Relaxed structures: amorphous SiO2/HfO2 with an oxide layer of 75% Pr and 25% Be

Each slab has the added oxide between SiO2 below and HfO2 above. Learned potentials melted, quenched and relaxed it. DFT then relaxed only its middle, for up to 12 steps.

A slab (Be2Hf24O107Pr6Si24), relaxed in r2SCAN:
163
Lattice="10.5 0 0 0 10.5 0 0 0 29" pbc="T T F"
O 4.016 4.548 5.388
O 1.372 5.433 5.507
O 9.2 5.596 5.46
O 5.059 8.904 5.468
O 6.581 5.103 5.594
O 3.246 7.139 5.567
O 7.426 7.683 5.633
O 7.062 10.428 5.706
O 5.934 2.507 5.751
O 2.529 9.743 5.846
O 8.515 2.015 5.855
O 0.161 3.307 6.027
Si 2.9 5.617 5.975
Si 7.759 6.128 6.042
Si 5.436 4.038 6.059
Si 3.629 8.592 6.139
Si 6.535 8.962 6.135
O 0.315 0.647 6.157
Si 0.003 4.905 6.181
Si 7.073 1.446 6.285
Si 9.963 1.967 6.557
Si 1.467 10.311 6.931
O 2.956 5.472 7.6
O 0.84 8.974 7.649
O 5.168 4.098 7.674
O 7.894 6.068 7.653
O 10.377 5.223 7.78
O 3.792 8.636 7.775
O 6.391 8.9 7.774
O 7.075 1.338 7.904
O 2.117 0.875 8.004
O 5.305 6.587 8.134
O 9.82 1.981 8.177
Si 4.356 5.309 8.399
O 4.625 1.343 8.483
Si 5.158 8.145 8.516
Si 9.157 5.873 8.633
Si 10.451 8.771 9.026
O 9.559 7.412 9.057
Si 3.206 0.996 9.197
Si 6.082 1.625 9.154
O 9.639 10.168 9.417
Si 9.851 1.3 9.633
O 6.469 3.139 9.631
O 8.75 4.786 9.767
O 4.243 5.465 10.038
O 3.127 10.06 9.988
O 5.274 8.052 10.12
O 2.86 2.257 10.163
O 0.931 8.552 10.278
O 6.134 0.666 10.428
O 8.714 2.124 10.442
Si 7.818 3.539 10.414
O 0.583 1.371 10.738
Si 4.539 6.827 10.95
Si 2.369 8.93 10.886
O 3.081 7.511 11.195
Si 1.821 2.314 11.443
O 7.617 4.01 11.893
Si 6.147 0.265 12.029
O 1.349 3.745 11.993
O 7.435 9.808 12.19
O 5.303 6.494 12.316
O 2.01 9.603 12.307
O 4.629 10.119 12.319
O 2.634 1.526 12.639
Pr 9.593 10.292 12.733
Pr 9.588 4.347 12.853
Si 3.211 0.026 12.982
O 6.177 1.522 13.032
O 10.177 1.966 13.394
O 0.186 6.071 13.91
Si 5.781 6.342 13.906
O 7.122 5.482 14.123
Pr 2.356 5.064 14.271
O 3.173 10.145 14.526
O 5.919 7.834 14.647
O 8.304 0.054 14.686
O 4.546 5.682 14.721
O 0.16 9.395 14.736
Si 10.283 2.404 14.964
Pr 6.789 1.964 15.126
O 8.879 3.268 15.097
O 0.984 3.442 15.284
O 2.208 7.075 15.337
O 8.618 7.489 15.406
Hf 0.209 7.382 15.485
Hf 7.314 8.962 15.654
Be 9.561 10.317 15.666
O 10.482 1.101 15.89
Hf 1.86 10.32 15.984
Pr 8.05 5.291 16.232
O 2.563 1.582 16.393
O 6.303 0.176 16.48
Pr 4.141 7.566 16.558
O 10.289 5.875 16.862
O 8.864 9.632 16.939
O 6.619 3.532 17.042
O 0.88 8.716 17.112
O 2.979 4.515 17.182
O 3.283 9.713 17.307
Hf 1.714 3.025 17.395
O 6.493 8.354 17.48
O 10.232 3.371 17.942
O 10.463 0.645 18.433
O 2.744 7.106 18.387
O 5.152 6.343 18.462
Hf 6.526 10.352 18.471
O 8.13 6.26 18.569
Be 1.594 8.061 18.567
Hf 9.963 9.273 18.567
O 5.157 1.362 18.771
O 7.818 1.423 18.856
Hf 6.421 3.025 18.892
Hf 10.092 5.525 18.853
Hf 3.261 0.3 19.017
O 2.206 1.948 19.006
Hf 3.318 5.349 18.98
O 0.202 7.365 19.07
Hf 6.637 7.296 19.247
Hf 9.644 2.104 19.326
O 1.402 4.593 19.481
O 8.084 9.132 19.507
O 5.037 9.343 19.532
O 1.605 9.43 19.509
O 8.344 3.862 19.592
O 4.853 4.056 19.588
O 3.109 0.312 21.177
O 6.612 0.311 21.174
O 10.109 0.312 21.18
O 3.111 5.56 21.165
O 6.612 5.561 21.165
O 10.111 5.56 21.164
O 3.111 3.031 21.364
O 6.608 3.032 21.365
O 10.109 3.033 21.366
O 3.111 8.286 21.369
O 6.609 8.285 21.368
O 10.11 8.285 21.369
Hf 1.36 4.146 21.646
Hf 4.86 4.145 21.648
Hf 8.359 4.147 21.647
Hf 1.36 9.399 21.661
Hf 4.861 9.398 21.659
Hf 8.36 9.399 21.66
Hf 3.11 1.562 22.759
Hf 6.609 1.56 22.758
Hf 10.108 1.564 22.76
Hf 3.11 6.807 22.751
Hf 6.609 6.808 22.751
Hf 10.109 6.806 22.751
O 1.361 0.266 23.136
O 4.864 0.264 23.133
O 8.358 0.265 23.136
O 1.359 5.512 23.121
O 4.861 5.511 23.122
O 8.362 5.513 23.121
O 1.36 2.708 23.176
O 4.858 2.706 23.179
O 8.358 2.708 23.177
O 1.36 7.952 23.18
O 4.858 7.952 23.181
O 8.358 7.952 23.18

A slab (Be2Hf24O107Pr6Si24), relaxed in r2SCAN:
163
Lattice="10.5 0 0 0 10.5 0 0 0 29" pbc="T T F"
O 6.726 3.791 5.13
O 4.233 2.712 5.2
O 1.91 1.123 5.59
O 9.252 4.657 5.626
Si 5.255 3.833 5.815
O 4.84 5.424 5.794
O 0.233 6.815 5.943
O 0.331 9.541 5.965
Si 3.357 1.663 6.116
Si 7.985 3.82 6.158
O 4.16 0.255 6.344
O 8.543 8.26 6.419
O 8.288 2.269 6.477
Si 10.364 5.351 6.582
Si 10.164 8.204 6.578
Si 1.011 0.326 6.691
O 1.026 4.237 6.724
O 6.202 9.382 6.818
O 4.175 7.852 6.95
Si 4.406 6.244 7.16
Si 4.647 9.438 7.197
O 10.489 1.35 7.396
O 2.946 2.609 7.397
O 5.408 3.419 7.412
O 7.623 4.59 7.548
Si 7.622 9.087 7.472
O 3.037 5.492 7.55
Si 8.918 1.454 7.715
Si 2.288 4.052 7.726
O 8.337 10.475 7.808
O 1.908 10.267 7.915
O 9.9 5.67 8.114
O 10.433 8.205 8.192
Si 6.268 4.406 8.401
O 5.475 5.844 8.368
O 4.267 9.809 8.738
O 7.386 8.302 8.857
O 8.599 2.178 9.112
Si 10.288 6.881 9.12
O 2.106 4.032 9.33
Si 2.734 10.062 9.311
O 6.288 3.829 9.853
O 1.12 6.438 9.856
O 2.467 8.695 10.155
O 2.311 0.759 10.365
Si 2.071 5.253 10.373
O 9.33 7.151 10.393
Si 7.844 7.974 10.374
O 0.171 2.418 10.56
Si 9.063 2.74 10.563
O 3.442 6.143 10.65
O 8.737 4.256 10.95
O 8.292 9.412 10.981
O 7.189 6.768 11.236
Si 3.097 7.673 11.25
Si 1.122 1.369 11.327
Be 8.608 5.663 11.539
O 8.406 1.617 11.598
O 0.106 0.099 11.714
O 1.496 4.657 11.738
Pr 5.687 4.767 11.787
O 4.518 8.246 11.799
Si 8.932 0.128 11.902
O 3.873 3.595 12.33
O 2.065 7.437 12.483
O 1.664 2.182 12.675
Si 2.361 3.721 12.761
O 9.173 5.868 13.036
Pr 10.208 7.974 13.07
Si 5.057 7.934 13.321
O 8.742 10.044 13.357
O 4.745 6.313 13.559
O 7.058 4.457 13.669
O 6.415 8.665 13.67
O 2.17 4.508 14.201
Si 8.549 4.833 14.226
O 3.953 8.442 14.441
Be 7.742 9.344 14.386
Hf 2.698 6.704 14.499
O 9.424 3.532 14.603
O 1.13 7.895 14.931
O 8.986 8.293 15.043
O 4.06 0.546 15.27
O 10.344 0.693 15.515
O 8.203 5.663 15.626
O 7.139 10.19 15.578
Pr 1.022 2.69 15.653
Pr 5.706 5.048 15.68
O 5.562 2.718 15.782
Hf 5.255 9.472 15.825
O 6.242 7.562 16.134
Hf 0.185 9.38 16.116
Pr 8.1 1.761 16.236
O 3.449 6.258 16.211
Si 4.494 1.654 16.372
Hf 8.062 7.466 16.713
O 3.207 2.402 17.078
O 10.08 2.96 17.294
O 5.364 0.637 17.405
O 1.487 9.736 17.44
O 4.324 8.762 17.515
O 9.332 8.999 17.553
O 7.384 3.414 17.685
O 0.008 5.934 17.723
O 5.381 5.578 17.907
Hf 3.839 6.801 18.168
Hf 9.251 4.447 18.323
O 8.004 6.261 18.342
O 7.032 9.066 18.707
O 8.136 1.028 18.907
O 2.705 5.202 18.875
Hf 5.199 9.733 19.075
O 2.388 7.759 19.269
Pr 3.092 2.802 19.447
Hf 1.011 6.193 19.398
Hf 1.62 9.645 19.415
Hf 8.835 9.676 19.398
O 3.145 0.32 19.492
Hf 6.913 2.493 19.484
Hf 6.51 5.704 19.52
O 5.17 7.515 19.821
O 0.002 0.33 19.876
O 5.263 3.992 19.942
O 0.077 4.414 19.897
O 10.338 7.968 19.948
O 5.498 1.031 19.987
O 7.923 4.217 19.97
O 1.355 2.51 21.585
O 6.605 2.513 21.585
O 1.353 6 21.587
O 6.604 6.003 21.587
O 1.351 9.501 21.583
O 6.601 9.506 21.581
O 4.077 2.503 21.785
O 9.326 2.504 21.779
O 4.075 6 21.786
O 9.325 6.003 21.783
O 4.072 9.499 21.779
O 9.324 9.504 21.773
Hf 5.186 0.75 22.067
Hf 10.438 0.754 22.065
Hf 5.192 4.253 22.073
Hf 10.441 4.253 22.069
Hf 5.187 7.75 22.069
Hf 10.438 7.753 22.066
Hf 2.603 2.5 23.172
Hf 7.853 2.502 23.169
Hf 2.601 5.998 23.174
Hf 7.853 6.003 23.172
Hf 2.6 9.497 23.17
Hf 7.852 9.503 23.165
O 1.304 0.754 23.539
O 6.556 0.756 23.538
O 1.308 4.253 23.547
O 6.559 4.256 23.548
O 1.304 7.75 23.542
O 6.556 7.757 23.54
O 3.745 0.745 23.592
O 8.997 0.75 23.59
O 3.751 4.248 23.599
O 9 4.251 23.593
O 3.746 7.75 23.597
O 8.997 7.756 23.591

A slab (Be2Hf24O107Pr6Si24), relaxed in r2SCAN:
163
Lattice="10.5 0 0 0 10.5 0 0 0 30" pbc="T T F"
O 2.177 1.953 5.429
O 4.917 3.121 5.691
O 10.025 1.533 5.847
O 7.594 2.522 5.943
O 1.139 9.95 5.949
O 7.888 10.375 6.076
Si 1.027 1.058 6.207
Si 3.613 2.255 6.202
O 4.228 0.771 6.376
Si 8.544 1.323 6.492
Si 6.32 3.353 6.528
O 6.665 4.953 6.535
O 7.317 7.693 6.473
O 0.892 7.412 6.688
O 9.104 5.886 6.809
O 3.289 8.769 6.827
O 0.946 4.78 7.03
Si 1.653 8.799 6.996
Si 7.544 6.204 7.116
Si 7.343 9.203 7.076
Si 0.102 6.146 7.337
Si 4.272 9.977 7.345
O 3.107 3.1 7.502
O 5.803 9.532 7.468
O 1.308 1.248 7.813
O 6.145 2.661 8.006
Si 2.081 4.221 8.037
O 8.712 1.345 8.136
O 3.034 5.487 8.393
O 8.376 9.32 8.356
O 1.35 9.315 8.538
O 3.615 0.023 8.73
O 7.179 6.339 8.694
Si 2.012 0.276 8.924
O 10.498 6.438 8.917
Si 8.544 0.18 9.26
O 1.207 4.045 9.433
Si 5.623 2.992 9.543
Si 3.741 5.5 9.842
O 4.403 4.028 9.892
O 4.979 6.462 10.045
Si 0.822 5.521 10.056
Si 6.579 6.756 10.167
O 7.55 0.912 10.257
O 5.04 1.682 10.272
O 6.987 3.453 10.274
O 9.677 10.13 10.293
O 1.888 0.691 10.472
O 2.34 5.952 10.71
O 6.479 8.218 10.874
Si 7.818 2.309 11.122
O 7.564 5.915 11.161
O 10.346 5.494 11.348
O 9.249 2.776 11.534
O 9.289 7.805 11.68
Si 9.644 9.387 11.748
Si 5.33 1.314 11.817
Si 8.943 6.256 11.918
O 5.261 10.234 11.926
Si 1.71 0.189 11.996
O 0.786 9.327 12.024
Si 5.559 8.66 12.219
O 6.8 1.889 12.342
O 4.24 7.795 12.47
O 4.311 2.141 12.772
O 1.065 1.386 12.9
O 8.815 10.142 12.87
Pr 2.053 7.287 13.135
O 2.823 10.384 13.127
Pr 0.106 3.587 13.269
O 8.89 5.675 13.416
O 6.479 8.691 13.571
O 1.833 5.096 14.003
Si 1.942 0.868 14.347
Hf 7.377 10.347 14.338
Si 4.697 2.196 14.366
O 5.937 1.2 14.645
O 10.493 7.411 14.635
Be 9.262 6.546 14.704
O 9.056 3.002 14.802
O 4.993 3.652 14.923
O 3.296 1.634 15.073
O 1.024 2.158 15.127
O 1.471 10.115 15.228
Be 2.508 5.565 15.32
O 2.784 7.132 15.312
Pr 7.148 4.128 15.487
O 8.922 0.124 15.791
O 8.293 6.223 15.881
O 6.644 9.556 16.026
Pr 4.749 8.109 16.217
Hf 9.758 1.908 16.359
Pr 0.837 8.423 16.446
Hf 2.26 2.825 16.71
O 2.793 4.77 16.656
O 5.645 6.143 16.836
O 7.776 2.359 16.901
O 0.307 3.721 17.164
O 1.077 1.337 17.531
Hf 7.842 10.013 17.586
O 3.907 2.292 17.736
Hf 7.596 6.487 17.705
O 9.091 8.391 17.676
O 2.938 8.337 17.837
O 7.164 4.534 18.08
O 6.434 8.262 18.115
O 9.206 0.969 18.374
Pr 4.45 4.818 18.434
O 9.523 6.097 18.505
O 6.417 0.645 18.677
Hf 7.621 2.583 18.838
Hf 0.365 4.658 18.907
Hf 0.604 0.783 19.347
Hf 4.504 1.193 19.283
O 2.247 3.798 19.299
O 2.58 0.362 19.47
O 9.489 3.307 19.497
O 0.628 9.276 19.46
O 5.726 2.974 19.558
Hf 9.584 7.916 19.644
Hf 2.808 8.686 19.743
O 8.174 9.497 19.857
Hf 6.369 8.744 20.02
O 4.593 9.683 19.993
O 0.832 6.728 20.062
O 4.141 6.963 20.055
O 7.625 6.963 20.053
O 4.217 4.479 21.026
O 0.675 1.818 21.148
O 0.627 4.401 21.127
O 7.659 4.48 21.051
O 4.117 1.93 21.206
O 7.703 2.009 21.218
Hf 2.459 3.525 21.404
Hf 5.954 3.504 21.546
Hf 9.348 3.486 21.564
O 2.433 7.892 21.841
O 5.935 7.891 21.835
O 9.447 7.888 21.839
Hf 0.705 6.354 22.039
Hf 4.204 6.357 22.038
Hf 7.709 6.355 22.037
O 2.453 5.369 22.536
O 5.955 5.371 22.534
O 9.453 5.365 22.545
O 2.438 10.462 22.517
O 5.943 10.464 22.505
O 9.438 10.458 22.52
Hf 0.683 1.061 23.064
Hf 4.185 1.063 23.054
Hf 7.686 1.062 23.066
O 2.443 2.399 23.22
O 5.942 2.398 23.222
O 9.444 2.395 23.238
Hf 2.44 8.794 23.646
Hf 5.941 8.799 23.641
Hf 9.444 8.791 23.647
O 0.695 7.54 23.784
O 4.194 7.544 23.778
O 7.694 7.546 23.775
O 0.69 9.981 24.366
O 4.196 9.985 24.357
O 7.683 9.984 24.366

A slab (Be2Hf24O107Pr6Si24), relaxed in r2SCAN:
163
Lattice="10.5 0 0 0 10.5 0 0 0 29" pbc="T T F"
O 7.251 0.693 5.34
O 4.544 0.043 5.424
O 0.292 7.362 5.371
O 1.915 9.595 5.495
O 9.718 9.804 5.456
O 3.735 7.748 5.565
O 5.562 2.706 5.814
O 0.119 4.393 5.788
Si 0.486 8.895 5.94
Si 3.477 9.357 5.946
Si 5.759 1.071 5.977
Si 8.717 0.44 6.072
O 9.642 1.796 6.07
O 4.323 5.068 6.07
Si 0.344 5.976 6.267
Si 3.5 6.407 6.527
Si 5.507 4.121 6.686
O 1.92 6.02 6.745
Si 10.071 3.192 6.782
O 6.832 5.11 6.817
O 9.479 6.137 7.197
O 8.721 3.647 7.547
O 8.28 10.356 7.543
O 5.866 0.78 7.573
O 0.529 8.757 7.574
O 3.595 9.379 7.574
Si 8.234 5.179 7.684
O 0.654 3.058 7.999
O 4.152 6.838 7.954
O 6.113 8.684 7.96
O 5.189 3.599 8.194
Si 6.819 10.139 8.226
Si 4.563 8.34 8.378
O 0.574 0.648 8.57
Si 0.458 9.596 8.946
O 8.163 5.514 9.249
Si 0.499 2.09 9.296
Si 5.071 3.781 9.769
O 9.549 9.553 9.767
O 6.997 10.277 9.835
O 4.518 8.555 9.965
O 1.356 8.836 10.056
O 9.639 2.224 10.171
O 3.547 3.876 10.237
O 5.778 5.127 10.329
O 7.691 7.815 10.303
O 1.632 2.255 10.409
O 5.739 2.473 10.494
Si 8.558 6.437 10.501
Si 8.167 9.358 10.492
O 10.157 6.75 10.604
Si 0.892 7.731 11.169
Si 2.602 3.159 11.32
Si 9.424 2.364 11.787
O 7.835 5.784 11.819
O 2.197 7.15 11.821
Si 6.246 5.371 11.869
O 7.858 2.109 12.015
Si 6.324 2.461 12.001
Pr 5.42 8.746 11.953
O 8.08 9.623 12.059
O 3.383 2.115 12.275
O 2.003 4.262 12.286
O 9.87 3.724 12.448
O 0.004 8.43 12.487
O 10.083 1.054 12.602
O 6.046 3.938 12.62
O 5.329 6.483 12.595
Be 9.429 9.738 12.78
O 3.671 9.995 12.832
O 5.685 1.274 12.953
Si 4.065 1.017 13.196
Be 0.674 4.26 13.162
O 0.517 5.881 13.598
Pr 3.061 6.037 13.657
Si 0.08 7.391 13.857
Si 10.169 0.985 14.3
O 9.454 9.988 14.321
O 1.219 0.706 14.62
O 0.795 3.615 14.612
O 9.141 7.278 14.551
O 3.802 1.029 14.785
O 1.273 8.06 14.761
O 3.948 8.085 14.895
O 6.663 9.268 14.936
Hf 2.616 9.699 14.918
O 3.865 4.292 15.04
O 9.223 1.986 15.125
O 6.964 3.695 15.261
Pr 9.201 4.479 15.261
Pr 6.743 1.176 15.738
Hf 8.504 8.801 15.806
Pr 2.283 2.703 15.982
Hf 5.401 4.232 16.248
Hf 5.421 8.278 16.31
O 4.901 2.305 16.84
O 5.035 6.171 16.783
O 2.501 9.69 16.828
O 8.468 0.044 16.887
O 7.258 7.627 16.881
O 1.375 5.007 17.147
O 5.509 10.13 17.126
O 9.802 8.094 17.234
O 0.868 1.25 17.284
Pr 1.574 7.368 17.271
O 8.612 5.438 17.375
O 7.986 2.755 17.815
Hf 9.527 1.432 17.931
O 4.598 8.063 18.331
O 5.458 4.177 18.396
O 2.828 3.063 18.605
Hf 8.513 7.32 18.573
Hf 4.736 2.332 18.825
Hf 4.993 6.118 18.835
Hf 1.665 10.436 18.782
O 10.253 3.311 18.95
Hf 8.506 4.319 18.964
Hf 1.473 4.418 19.011
O 1.358 8.599 18.986
Hf 5.594 9.695 19.096
O 7.225 8.714 19.25
O 3.52 0.629 19.391
O 6.304 1.102 19.409
O 3.083 5.899 19.393
O 10.04 6.028 19.447
O 10.297 0.564 19.498
O 6.984 6.016 19.464
O 1.504 4.756 21.123
O 5.003 4.754 21.121
O 8.5 4.756 21.124
O 1.505 10.007 21.12
O 5.002 10.003 21.122
O 8.5 10.006 21.119
O 1.504 2.033 21.316
O 5.002 2.03 21.316
O 8.502 2.032 21.315
O 1.502 7.281 21.314
O 5.002 7.278 21.316
O 8.502 7.281 21.315
Hf 3.252 0.915 21.607
Hf 6.752 0.915 21.606
Hf 10.252 0.918 21.603
Hf 3.251 6.165 21.604
Hf 6.751 6.165 21.607
Hf 10.251 6.167 21.607
Hf 1.504 3.501 22.707
Hf 5.003 3.5 22.705
Hf 8.502 3.501 22.706
Hf 5.002 8.749 22.705
Hf 1.503 8.751 22.703
Hf 8.502 8.751 22.703
O 3.252 2.351 23.134
O 6.753 2.351 23.132
O 10.252 2.353 23.131
O 3.253 4.792 23.078
O 6.75 4.792 23.079
O 10.252 4.794 23.08
O 3.251 7.601 23.129
O 6.752 7.601 23.132
O 10.252 7.604 23.131
O 3.251 10.042 23.079
O 6.753 10.042 23.078
O 10.251 10.044 23.073

A slab (Be2Hf24O107Pr6Si24), relaxed in r2SCAN:
163
Lattice="10.5 0 0 0 10.5 0 0 0 29" pbc="T T F"
O 6.674 5.241 5.285
O 9.338 4.465 5.426
O 5.724 2.921 5.529
O 8.583 6.984 5.515
O 5.652 0.36 5.659
O 3.814 4.537 5.74
O 0.932 2.723 5.802
O 0.122 8.522 5.757
O 7.84 9.416 5.753
Si 8.158 5.497 5.915
O 5.369 8.294 5.905
O 1.144 0.239 6
Si 5.435 4.437 5.984
O 3.397 1.702 6.093
O 3.029 6.829 6.121
Si 9.041 8.372 6.171
Si 5.002 1.686 6.275
Si 6.322 9.556 6.319
Si 0.051 3.935 6.38
Si 1.845 1.586 6.502
O 1.177 5.092 6.602
O 2.973 9.179 6.646
Si 1.333 9.261 6.604
Si 2.759 5.348 6.703
Si 4.019 7.942 6.737
O 5.596 4.886 7.546
O 8.157 5.403 7.542
O 5.412 1.902 7.821
O 9.838 3.473 7.774
O 8.956 8.503 7.793
O 6.14 9.698 7.937
O 1.737 1.59 8.122
O 4.577 7.365 8.174
O 0.969 8.95 8.16
O 3.217 5.222 8.286
Si 8.679 4.283 8.593
Si 4.744 5.787 8.599
Si 9.995 9.21 8.805
O 9.903 0.354 8.855
O 7.448 3.324 9.051
Si 6.283 2.159 9.201
Si 0.672 1.288 9.404
Si 6.164 9.813 9.517
O 6.937 0.747 9.707
O 9.079 5.204 9.873
O 1.041 5.97 9.887
O 5.422 5.879 10.04
O 9.857 8.131 10.024
O 6.697 8.391 10.138
O 0.272 2.647 10.204
O 4.683 9.995 10.168
Si 10.14 6.528 10.309
O 1.408 0.267 10.434
O 5.324 2.674 10.417
Pr 2.291 4.147 10.669
Si 5.958 7.169 10.954
O 4.587 7.787 11.615
Si 4.452 9.422 11.673
O 2.708 2.125 11.752
Si 2.039 0.69 11.886
O 9.754 6.445 11.88
Si 5.38 3.107 12.015
Pr 9.033 3.388 12.021
O 6.932 6.586 12.066
O 4.285 4.284 12.16
O 3.056 9.918 12.273
O 8.505 1.212 12.386
O 6.781 3.844 12.36
Be 8.376 6.367 12.504
O 1.936 5.306 12.588
O 5.7 9.909 12.601
O 0.909 0.65 13.065
O 5.22 1.91 13.117
Be 6.852 5.143 13.39
O 8.41 5.349 13.618
Hf 3.6 5.397 13.747
O 0.006 8.685 13.652
Si 5.621 0.498 13.811
Pr 0.474 6.561 13.93
Si 8.534 1.184 13.975
Si 0.467 10.1 14.239
O 8.911 2.719 14.354
O 5.66 5.524 14.41
O 2.884 7.205 14.403
O 7.074 0.653 14.602
O 9.573 0.269 14.861
O 2.698 4.182 14.94
O 4.605 10.379 14.891
O 1.661 9.965 15.34
Hf 3.437 8.836 15.451
O 10.28 5.892 15.995
Pr 9.843 3.498 16.313
Hf 6.05 6.133 16.407
O 4.828 7.752 16.438
O 7.527 7.584 16.608
Hf 2.976 3.492 16.741
O 1.414 2.174 16.814
O 4.639 4.661 17.01
O 7.676 4.999 17.039
Pr 7.816 10.107 17.036
O 8.954 1.645 17.429
Hf 9.223 6.723 17.431
O 2.97 9.211 17.365
O 3.961 1.799 17.454
O 9.654 8.747 17.509
Hf 2.349 0.535 17.785
O 2.259 4.815 18.04
O 9.68 4.835 18.343
O 6.048 0.082 18.501
O 5.879 6.213 18.635
Pr 4.72 8.495 18.831
O 0.815 0.116 18.985
O 0.443 7.002 18.969
Hf 7.569 4.823 19.07
Hf 4.29 4.977 19.082
Hf 5.01 1.673 19.233
Hf 9.794 1.658 19.242
O 5.938 3.518 19.171
Hf 10.375 8.889 19.33
O 0.69 3.022 19.43
O 3.475 0.119 19.532
Hf 0.825 4.996 19.452
O 8.345 6.664 19.603
O 3.486 3.188 19.73
O 3.349 6.666 19.718
O 8.805 10.231 19.652
O 8.448 3.113 19.78
O 4.64 1.493 21.313
O 9.891 1.501 21.318
O 4.634 4.996 21.308
O 9.885 5.01 21.314
O 4.641 8.491 21.316
O 9.893 8.515 21.325
O 2.11 1.499 21.51
O 7.36 1.5 21.514
O 2.104 4.999 21.501
O 7.357 5.005 21.508
O 2.111 8.502 21.513
O 7.363 8.504 21.52
Hf 3.221 3.25 21.79
Hf 8.47 3.254 21.794
Hf 3.224 6.748 21.791
Hf 8.475 6.754 21.804
Hf 3.226 10.25 21.797
Hf 8.479 10.254 21.808
Hf 0.637 1.503 22.902
Hf 5.886 1.498 22.901
Hf 0.637 5.003 22.898
Hf 5.882 4.998 22.896
Hf 0.642 8.504 22.908
Hf 5.888 8.497 22.904
O 4.585 3.249 23.267
O 1.78 3.253 23.32
O 7.027 3.251 23.32
O 9.836 3.262 23.268
O 1.786 6.749 23.319
O 4.589 6.742 23.27
O 7.032 6.747 23.329
O 9.844 6.758 23.278
O 4.591 10.246 23.274
O 1.786 10.255 23.325
O 7.032 10.251 23.331
O 9.842 10.262 23.289

A slab (Be2Hf24O107Pr6Si24), relaxed in r2SCAN:
163
Lattice="10.5 0 0 0 10.5 0 0 0 29" pbc="T T F"
O 9.456 5.36 5.289
O 6.75 5.894 5.311
O 4.896 7.964 5.285
O 4.37 0.25 5.586
O 0.571 7.324 5.585
O 1.628 4.806 5.671
O 4.18 5.397 5.743
O 2.514 9.02 5.687
Si 5.356 6.507 5.904
O 3.513 2.834 6.03
Si 0.357 5.767 6.024
Si 4.083 9.208 6.009
O 0.042 10.028 6.039
O 6.089 2.103 6.052
Si 8.049 5.33 6.116
Si 1.043 8.726 6.246
Si 3.06 4.377 6.344
Si 4.574 1.642 6.403
O 7.927 3.803 6.624
O 8.487 1.21 6.821
Si 7.349 2.369 7.033
Si 9.803 0.37 7.243
O 8.207 6.273 7.436
O 5.62 6.753 7.487
O 0.142 5.611 7.645
O 4.476 9.098 7.59
O 1.114 8.47 7.838
O 0.369 1.413 7.948
O 4.504 1.344 8.008
O 2.906 4.525 7.967
Si 4.758 7.742 8.424
O 9.441 9.755 8.372
O 6.78 2.412 8.569
Si 9.351 6.058 8.55
O 3.315 7.041 8.591
Si 0.017 8.71 8.996
Si 5.547 1.537 9.234
Si 2.971 5.585 9.156
O 9.626 7.424 9.313
Si 0.883 1.388 9.479
O 2.102 0.253 9.602
O 9.05 4.947 9.676
O 1.601 2.804 9.759
O 5.513 7.974 9.825
O 6.277 0.266 9.859
O 1.626 5.418 10.074
O 4.162 5.301 10.235
O 4.714 2.295 10.399
O 10.175 1.15 10.488
O 0.555 9.07 10.509
Si 1.385 3.978 10.806
Si 1.973 9.812 10.941
Pr 8.124 0.369 11.12
Si 9.19 4.847 11.303
Si 6.195 7.816 11.269
O 2.825 8.492 11.413
O 0.015 3.925 11.611
O 6.567 6.257 11.577
O 7.523 8.661 11.603
O 2.693 3.798 11.83
O 7.861 3.997 11.804
Si 3.886 4.939 11.775
O 2.42 0.392 12.096
Hf 3.91 1.737 12.101
O 9.352 6.207 12.087
O 5.194 4.231 12.376
Si 6.684 4.88 12.499
O 5.149 8.175 12.495
O 5.543 0.756 12.725
O 3.363 6.2 12.671
Si 3.574 7.855 12.71
O 8.109 0.627 13.555
Pr 8.247 7.41 13.605
O 3.804 2.581 13.848
Si 6.579 1.166 13.921
O 7.009 5.413 13.98
O 6.635 2.723 14.209
O 3.071 8.231 14.197
O 10.136 6.282 14.959
O 6.338 0.253 15.269
Si 3.125 2.823 15.27
O 2 3.991 15.255
Pr 1.855 6.316 15.312
O 9.2 8.92 15.358
O 2.478 1.374 15.604
Hf 8.586 0.303 15.701
O 10.363 1.161 15.741
Pr 4.084 10.063 15.734
Pr 6.633 4.09 16.012
O 7.264 7.281 16.015
Be 1.241 0.686 16.192
O 4.313 3.044 16.384
Hf 9.342 7.246 16.549
Pr 10.392 3.409 16.611
O 8.145 2.285 16.694
O 8.705 5.195 17.075
O 0.842 7.355 17.105
O 1.657 10.081 17.128
O 5.205 5.679 17.43
O 4.742 8.602 17.35
O 4.565 0.754 17.708
Be 4.114 2.215 17.737
Hf 6.287 7.386 17.741
O 8.315 10.391 17.672
O 1.345 4.909 17.823
O 1.227 2.138 18.275
O 8.391 7.438 18.389
Hf 8.098 1.901 18.714
O 6.74 3.614 18.702
O 3.687 3.213 18.901
O 9.47 3.426 18.979
Hf 1.395 7.205 19.018
Hf 1.293 10.488 19.015
Hf 8.482 5.184 19.107
Hf 4.585 9.825 19.125
Hf 4.996 4.728 19.173
O 2.755 8.69 19.197
Hf 1.75 3.769 19.29
O 0.022 8.753 19.265
O 6.433 8.803 19.265
Hf 8.486 9.326 19.347
O 9.793 0.705 19.638
O 6.581 6.045 19.645
O 6.745 0.838 19.715
O 3.057 5.802 19.666
O 10.227 6.038 19.729
O 3.064 0.668 19.773
O 1.348 4.728 21.312
O 4.855 4.728 21.314
O 8.348 4.725 21.316
O 1.348 9.977 21.312
O 4.858 9.977 21.313
O 8.349 9.976 21.316
O 1.347 2.001 21.505
O 4.85 2.002 21.506
O 8.347 2.001 21.512
O 1.35 7.252 21.504
O 4.852 7.252 21.508
O 8.35 7.251 21.51
Hf 3.1 0.888 21.796
Hf 6.598 0.885 21.801
Hf 10.097 0.886 21.799
Hf 3.1 6.138 21.796
Hf 6.601 6.136 21.8
Hf 10.099 6.137 21.797
Hf 1.349 3.472 22.894
Hf 4.85 3.472 22.896
Hf 8.348 3.471 22.899
Hf 1.351 8.722 22.894
Hf 4.853 8.722 22.896
Hf 8.351 8.721 22.899
O 3.097 2.324 23.32
O 6.596 2.321 23.326
O 10.1 2.324 23.323
O 3.098 4.764 23.266
O 6.599 4.762 23.273
O 10.098 4.764 23.27
O 3.1 7.574 23.321
O 6.601 7.571 23.325
O 10.102 7.574 23.322
O 3.101 10.014 23.264
O 6.6 10.012 23.275
O 10.1 10.014 23.271
